Relaxed structures from a DFT study of these cases:
- interstitial H in Zr (P63/mmc)
- a neutral Zr vacancy in Zr (P63/mmc)
- H trapped at a vacancy in Zr (P63/mmc)
- H migration by the interstitial mechanism in Zr (P63/mmc)

They can include metastable forms, forms that only their symmetry keeps from distorting, and reference structures, such as a clean host or a free molecule. Many lattices were held, and may come from another functional. Learned potentials proposed many of the starting structures, and made any amorphous part.

A supercell (1 H and 96 Zr atoms), relaxed in r2SCAN:
97
Lattice="12.9792 0 0 -6.4896 11.2403 0 0 0 15.4665" pbc="T T T"
Zr -0.001 1.875 1.216
Zr 3.248 1.866 1.28
Zr 6.489 1.874 1.284
Zr 9.73 1.864 1.281
Zr -1.617 4.693 1.282
Zr 1.614 4.692 1.282
Zr 4.866 4.684 1.287
Zr 8.112 4.684 1.287
Zr -3.245 7.496 1.284
Zr -0.002 7.501 1.283
Zr 3.242 7.495 1.283
Zr 6.489 7.495 1.287
Zr -4.859 10.307 1.281
Zr -1.619 10.302 1.282
Zr 1.615 10.301 1.282
Zr 4.855 10.306 1.281
H 0.002 1.873 3.266
Zr 1.66 0.917 3.894
Zr 4.878 0.937 3.864
Zr 8.104 0.936 3.863
Zr 11.324 0.916 3.897
Zr 3.25 3.75 3.867
Zr 6.49 3.748 3.867
Zr 9.731 3.748 3.867
Zr 0 3.786 3.898
Zr -1.627 6.564 3.864
Zr 1.627 6.565 3.864
Zr 4.869 6.557 3.866
Zr 8.112 6.556 3.867
Zr -3.24 9.359 3.863
Zr 0 9.366 3.863
Zr 3.24 9.358 3.863
Zr 6.49 9.362 3.867
Zr 3.251 1.876 6.449
Zr 6.488 1.873 6.445
Zr 9.725 1.875 6.448
Zr -1.63 4.69 6.449
Zr 1.626 4.691 6.449
Zr 4.866 4.685 6.446
Zr 8.112 4.684 6.446
Zr -3.245 7.496 6.446
Zr -0.002 7.491 6.435
Zr 3.242 7.494 6.445
Zr 6.488 7.494 6.446
Zr -4.866 10.298 6.448
Zr -1.626 10.306 6.435
Zr 1.622 10.305 6.434
Zr 4.861 10.296 6.449
Zr -0.002 1.873 6.495
Zr 1.627 0.934 9.03
Zr 4.87 0.936 9.021
Zr 8.11 0.935 9.021
Zr 11.353 0.934 9.03
Zr 3.246 3.747 9.021
Zr 6.49 3.747 9.022
Zr 9.735 3.746 9.021
Zr 0 3.751 9.03
Zr -1.622 6.559 9.021
Zr 1.623 6.559 9.021
Zr 4.868 6.557 9.022
Zr 8.112 6.557 9.023
Zr -3.243 9.366 9.022
Zr 0 9.366 9.015
Zr 3.242 9.365 9.021
Zr 6.49 9.367 9.021
Zr -0.002 1.874 11.595
Zr 3.246 1.877 11.596
Zr 6.488 1.876 11.595
Zr 9.729 1.877 11.595
Zr -1.628 4.686 11.595
Zr 1.625 4.686 11.596
Zr 4.866 4.685 11.6
Zr 8.111 4.685 11.601
Zr -3.247 7.494 11.595
Zr -0.001 7.493 11.596
Zr 3.244 7.494 11.595
Zr 6.489 7.495 11.6
Zr -4.87 10.3 11.596
Zr -1.625 10.305 11.596
Zr 1.621 10.305 11.595
Zr 4.866 10.3 11.596
Zr 1.639 0.928 14.164
Zr 4.873 0.937 14.171
Zr 8.108 0.938 14.171
Zr 11.342 0.928 14.165
Zr 3.24 3.744 14.178
Zr 6.49 3.747 14.177
Zr 9.741 3.743 14.178
Zr 0.001 3.765 14.165
Zr -1.625 6.56 14.172
Zr 1.626 6.56 14.172
Zr 4.867 6.558 14.176
Zr 8.113 6.557 14.177
Zr -3.243 9.364 14.171
Zr 0 9.367 14.17
Zr 3.243 9.363 14.172
Zr 6.49 9.373 14.178

A supercell (1 H and 96 Zr atoms), relaxed in r2SCAN:
97
Lattice="12.9792 0 0 -6.4896 11.2403 0 0 0 15.4665" pbc="T T T"
Zr -0.013 1.881 1.284
Zr 3.24 1.905 1.293
Zr 6.497 1.881 1.283
Zr 9.732 1.869 1.293
Zr -1.619 4.688 1.293
Zr 1.625 4.682 1.282
Zr 4.862 4.681 1.283
Zr 8.106 4.687 1.292
Zr -3.247 7.482 1.282
Zr -0.002 7.5 1.282
Zr 3.243 7.495 1.29
Zr 6.489 7.499 1.283
Zr -4.897 10.29 1.295
Zr -1.594 10.288 1.295
Zr 1.618 10.302 1.282
Zr 4.871 10.302 1.282
H 3.242 0.001 2.586
Zr 8.108 0.939 3.876
Zr 11.362 0.937 3.877
Zr 1.598 0.951 3.865
Zr 4.894 0.952 3.865
Zr 0.003 3.742 3.877
Zr 6.49 3.742 3.875
Zr 9.737 3.746 3.867
Zr 3.246 3.757 3.875
Zr -1.626 6.559 3.876
Zr 1.62 6.554 3.865
Zr 4.872 6.554 3.864
Zr 8.117 6.559 3.874
Zr -3.242 9.334 3.864
Zr 0.013 9.361 3.876
Zr 3.246 9.371 3.865
Zr 6.481 9.362 3.876
Zr 3.243 1.874 6.439
Zr 9.733 1.877 6.448
Zr -1.625 4.683 6.448
Zr 1.619 4.687 6.449
Zr 4.869 4.687 6.447
Zr 8.113 4.683 6.447
Zr -0.001 7.492 6.447
Zr 3.243 7.495 6.434
Zr 6.487 7.49 6.447
Zr -4.867 10.305 6.439
Zr -1.626 10.305 6.439
Zr 1.624 10.306 6.448
Zr 4.864 10.305 6.449
Zr -0.003 1.875 6.457
Zr 6.489 1.876 6.456
Zr -3.247 7.492 6.457
Zr 1.625 0.935 9.023
Zr 4.866 0.935 9.022
Zr 8.116 0.937 9.029
Zr 11.355 0.936 9.029
Zr 0.001 3.748 9.029
Zr 3.247 3.743 9.021
Zr 6.492 3.749 9.028
Zr 9.736 3.747 9.024
Zr -1.62 6.554 9.028
Zr 1.625 6.559 9.021
Zr 4.865 6.559 9.021
Zr 8.111 6.554 9.028
Zr -3.243 9.37 9.023
Zr -0.004 9.37 9.019
Zr 3.246 9.363 9.021
Zr 6.495 9.369 9.021
Zr 0.002 1.872 11.604
Zr 3.242 1.872 11.603
Zr 6.483 1.873 11.603
Zr 9.732 1.878 11.604
Zr -1.627 4.683 11.603
Zr 1.62 4.687 11.595
Zr 4.868 4.687 11.595
Zr 8.114 4.683 11.602
Zr -3.247 7.5 11.603
Zr -0.001 7.493 11.595
Zr 3.243 7.495 11.601
Zr 6.487 7.492 11.595
Zr -4.866 10.307 11.603
Zr -1.627 10.307 11.603
Zr 1.623 10.305 11.595
Zr 4.863 10.305 11.596
Zr 1.623 0.936 14.184
Zr 4.866 0.937 14.184
Zr 8.114 0.937 14.176
Zr 11.354 0.936 14.177
Zr 0 3.749 14.176
Zr 3.246 3.75 14.166
Zr 6.491 3.749 14.176
Zr 9.736 3.747 14.191
Zr -1.621 6.556 14.176
Zr 1.624 6.559 14.176
Zr 4.866 6.558 14.177
Zr 8.111 6.555 14.176
Zr -3.244 9.369 14.185
Zr 0.002 9.367 14.167
Zr 3.245 9.365 14.177
Zr 6.489 9.365 14.167

A supercell (95 Zr atoms), relaxed in r2SCAN:
95
Lattice="12.9792 0 0 -6.4896 11.2403 0 0 0 15.4665" pbc="T T T"
Zr 3.232 1.916 1.289
Zr 6.484 1.88 1.289
Zr 9.741 1.916 1.289
Zr -1.658 4.656 1.289
Zr 1.649 4.653 1.288
Zr 4.852 4.682 1.289
Zr 8.113 4.68 1.289
Zr -3.249 7.491 1.289
Zr 0 7.47 1.289
Zr 3.248 7.493 1.289
Zr 6.486 7.503 1.289
Zr -4.908 10.288 1.289
Zr -1.644 10.317 1.289
Zr 1.644 10.318 1.289
Zr 4.909 10.294 1.289
Zr 1.621 0.936 3.823
Zr 11.355 0.935 3.825
Zr 0 3.746 3.823
Zr 0.002 9.366 3.849
Zr 4.859 0.942 3.861
Zr 8.119 0.943 3.86
Zr 3.237 3.744 3.882
Zr 9.739 3.743 3.883
Zr 6.488 3.753 3.867
Zr -1.619 6.546 3.861
Zr 1.627 6.546 3.859
Zr 4.874 6.554 3.868
Zr 8.11 6.555 3.867
Zr -3.251 9.37 3.861
Zr 3.255 9.371 3.86
Zr 6.489 9.374 3.883
Zr -0.005 1.874 6.348
Zr 3.228 1.863 6.443
Zr 6.486 1.877 6.44
Zr 9.743 1.862 6.443
Zr -1.608 4.679 6.443
Zr 1.602 4.679 6.443
Zr 4.862 4.684 6.444
Zr 8.109 4.685 6.444
Zr -3.246 7.493 6.44
Zr 0 7.504 6.44
Zr 3.245 7.494 6.44
Zr 6.49 7.496 6.444
Zr -4.864 10.322 6.443
Zr -1.615 10.3 6.44
Zr 1.613 10.301 6.44
Zr 4.861 10.321 6.443
Zr 1.599 0.949 9.023
Zr 4.864 0.932 9.022
Zr 8.112 0.931 9.022
Zr 11.376 0.949 9.022
Zr 0 3.721 9.022
Zr 3.25 3.749 9.022
Zr 6.489 3.747 9.022
Zr 9.729 3.749 9.022
Zr -1.615 6.556 9.022
Zr 1.62 6.557 9.022
Zr 4.869 6.557 9.023
Zr 8.114 6.557 9.022
Zr -3.241 9.37 9.022
Zr 0 9.366 9.022
Zr 3.241 9.37 9.022
Zr 6.49 9.361 9.022
Zr 3.228 1.862 11.602
Zr 6.486 1.877 11.604
Zr 9.743 1.861 11.6
Zr -1.607 4.678 11.601
Zr 1.602 4.679 11.601
Zr 4.862 4.684 11.6
Zr 8.109 4.684 11.6
Zr -3.246 7.492 11.604
Zr 0 7.503 11.604
Zr 3.245 7.495 11.604
Zr 6.49 7.496 11.6
Zr -4.864 10.321 11.602
Zr -1.615 10.3 11.605
Zr 1.613 10.301 11.604
Zr 4.862 10.321 11.6
Zr -0.004 1.873 11.696
Zr 1.62 0.934 14.223
Zr 4.859 0.941 14.183
Zr 8.118 0.943 14.184
Zr 11.354 0.935 14.22
Zr 0 3.745 14.22
Zr 3.237 3.743 14.162
Zr 9.739 3.744 14.16
Zr 6.488 3.752 14.177
Zr -1.619 6.545 14.184
Zr 1.627 6.546 14.184
Zr 4.874 6.554 14.176
Zr 8.109 6.554 14.177
Zr -3.251 9.369 14.183
Zr 0.002 9.366 14.195
Zr 3.255 9.371 14.184
Zr 6.489 9.374 14.161

A supercell (1 H and 95 Zr atoms), relaxed in r2SCAN:
96
Lattice="12.9792 0 0 -6.4896 11.2403 0 0 0 15.4665" pbc="T T T"
H -0.004 3.603 0.883
Zr 3.244 1.917 1.283
Zr 6.485 1.878 1.289
Zr 9.729 1.912 1.283
Zr -1.667 4.658 1.293
Zr 1.661 4.658 1.294
Zr 4.881 4.685 1.289
Zr 8.091 4.681 1.289
Zr -3.26 7.507 1.289
Zr 0 7.474 1.283
Zr 3.259 7.507 1.289
Zr 6.489 7.524 1.288
Zr -4.913 10.31 1.29
Zr -1.646 10.319 1.288
Zr 1.638 10.318 1.287
Zr 4.908 10.309 1.289
Zr 1.625 0.936 3.829
Zr 11.357 0.934 3.827
Zr 0 9.358 3.849
Zr 4.86 0.936 3.863
Zr 8.12 0.935 3.862
Zr 3.246 3.744 3.881
Zr 6.491 3.744 3.875
Zr 9.734 3.742 3.882
Zr 0.001 3.753 3.904
Zr -1.626 6.542 3.856
Zr 1.632 6.542 3.856
Zr 4.872 6.549 3.86
Zr 8.113 6.547 3.859
Zr -3.256 9.368 3.861
Zr 3.257 9.37 3.86
Zr 6.489 9.38 3.883
Zr -0.004 1.861 6.364
Zr 3.229 1.864 6.439
Zr 6.487 1.871 6.441
Zr 9.744 1.861 6.439
Zr 4.867 4.682 6.446
Zr 8.109 4.683 6.446
Zr -3.247 7.49 6.439
Zr -0.001 7.493 6.437
Zr 3.245 7.491 6.438
Zr 6.49 7.495 6.437
Zr -4.862 10.319 6.443
Zr -1.617 10.293 6.439
Zr 1.612 10.293 6.439
Zr 4.857 10.318 6.443
Zr -1.613 4.678 6.452
Zr 1.609 4.677 6.451
Zr 1.606 0.947 9.019
Zr 4.864 0.927 9.022
Zr 8.115 0.926 9.021
Zr 11.373 0.947 9.019
Zr 0.002 3.723 9.034
Zr 3.251 3.746 9.022
Zr 6.491 3.74 9.021
Zr 9.731 3.744 9.022
Zr -1.617 6.554 9.022
Zr 1.62 6.555 9.022
Zr 4.871 6.556 9.019
Zr 8.112 6.556 9.018
Zr -3.241 9.365 9.021
Zr -0.001 9.362 9.021
Zr 3.239 9.365 9.021
Zr 6.49 9.36 9.019
Zr 3.228 1.863 11.599
Zr 6.487 1.871 11.601
Zr 9.745 1.861 11.599
Zr -1.615 4.678 11.609
Zr 1.612 4.678 11.61
Zr 4.867 4.681 11.597
Zr 8.109 4.682 11.596
Zr -3.246 7.489 11.604
Zr 0 7.492 11.601
Zr 3.245 7.49 11.603
Zr 6.49 7.494 11.597
Zr -4.86 10.315 11.596
Zr -1.618 10.293 11.604
Zr 1.612 10.292 11.604
Zr 4.855 10.314 11.595
Zr -0.003 1.848 11.682
Zr 1.627 0.926 14.205
Zr 4.863 0.936 14.179
Zr 8.117 0.936 14.179
Zr 11.354 0.924 14.205
Zr 0.002 3.733 14.229
Zr 3.247 3.749 14.165
Zr 6.491 3.744 14.17
Zr 9.734 3.747 14.162
Zr -1.625 6.541 14.186
Zr 1.632 6.542 14.188
Zr 4.878 6.553 14.176
Zr 8.106 6.551 14.177
Zr -3.258 9.369 14.185
Zr -0.001 9.36 14.193
Zr 3.258 9.37 14.184
Zr 6.488 9.376 14.158

A supercell (1 H and 95 Zr atoms), relaxed in r2SCAN:
96
Lattice="12.9792 0 0 -6.4896 11.2403 0 0 0 15.4665" pbc="T T T"
Zr 3.244 1.893 1.292
Zr 6.477 1.877 1.299
Zr 9.747 1.919 1.29
Zr -1.667 4.662 1.294
Zr 1.636 4.675 1.291
Zr 4.853 4.681 1.296
Zr 8.111 4.672 1.286
Zr -3.245 7.493 1.287
Zr 0.005 7.47 1.297
Zr 3.241 7.487 1.298
Zr 6.48 7.497 1.285
Zr -4.909 10.274 1.294
Zr -1.643 10.321 1.298
Zr 1.648 10.321 1.29
Zr 4.914 10.289 1.29
Zr 1.626 0.935 3.821
Zr 11.358 0.932 3.825
Zr 0.004 3.747 3.822
Zr 4.863 0.939 3.878
Zr 8.123 0.943 3.863
Zr 3.236 3.743 3.882
Zr 9.741 3.743 3.885
Zr 6.49 3.753 3.87
Zr 1.626 6.548 3.876
Zr -1.617 6.551 3.864
Zr 4.875 6.555 3.87
Zr 8.113 6.554 3.859
Zr -3.245 9.368 3.865
Zr 0.009 9.369 3.853
Zr 3.256 9.372 3.863
Zr 6.491 9.37 3.883
Zr -0.004 1.873 6.35
Zr 3.225 1.861 6.445
Zr 6.491 1.878 6.446
Zr 9.747 1.859 6.445
Zr -1.605 4.679 6.442
Zr 1.599 4.676 6.445
Zr 4.857 4.68 6.443
Zr 8.109 4.685 6.442
Zr -3.249 7.49 6.44
Zr -0.002 7.507 6.448
Zr 3.248 7.496 6.445
Zr 6.491 7.491 6.442
Zr -4.864 10.322 6.442
Zr -1.614 10.297 6.447
Zr 1.613 10.301 6.442
Zr 4.862 10.322 6.445
Zr 1.598 0.948 9.027
Zr 4.861 0.934 9.026
Zr 8.114 0.929 9.023
Zr 11.381 0.948 9.026
Zr 0 3.718 9.027
Zr 3.243 3.744 9.025
Zr 6.491 3.746 9.017
Zr 9.726 3.748 9.016
Zr -1.615 6.558 9.019
Zr 1.621 6.552 9.026
Zr 4.868 6.559 9.017
Zr 8.115 6.555 9.022
Zr -3.239 9.367 9.019
Zr 0.005 9.369 9.026
Zr 3.239 9.372 9.023
Zr 6.488 9.355 9.016
Zr 3.228 1.858 11.609
Zr 6.492 1.876 11.603
Zr 9.742 1.861 11.597
Zr -1.613 4.678 11.592
Zr 1.599 4.679 11.609
Zr 4.858 4.68 11.584
Zr 8.107 4.685 11.598
Zr -3.25 7.488 11.603
Zr -0.002 7.507 11.603
Zr 3.246 7.497 11.603
Zr 6.491 7.487 11.597
Zr -4.868 10.314 11.592
Zr -1.614 10.296 11.604
Zr 1.615 10.303 11.616
Zr 4.862 10.316 11.598
Zr -0.001 1.874 11.709
Zr 1.614 0.895 14.229
Zr 4.863 0.934 14.178
Zr 8.115 0.947 14.189
Zr 11.338 0.921 14.215
Zr 3.242 3.742 14.172
Zr 9.735 3.742 14.152
Zr -0.036 3.752 14.229
Zr 6.473 3.753 14.167
Zr -1.618 6.538 14.176
Zr 1.623 6.549 14.179
Zr 4.865 6.539 14.166
Zr 8.108 6.55 14.18
Zr -3.255 9.371 14.176
Zr -0.001 9.363 14.199
Zr 3.255 9.363 14.188
Zr 6.488 9.364 14.153
H 1.734 2.872 15.397
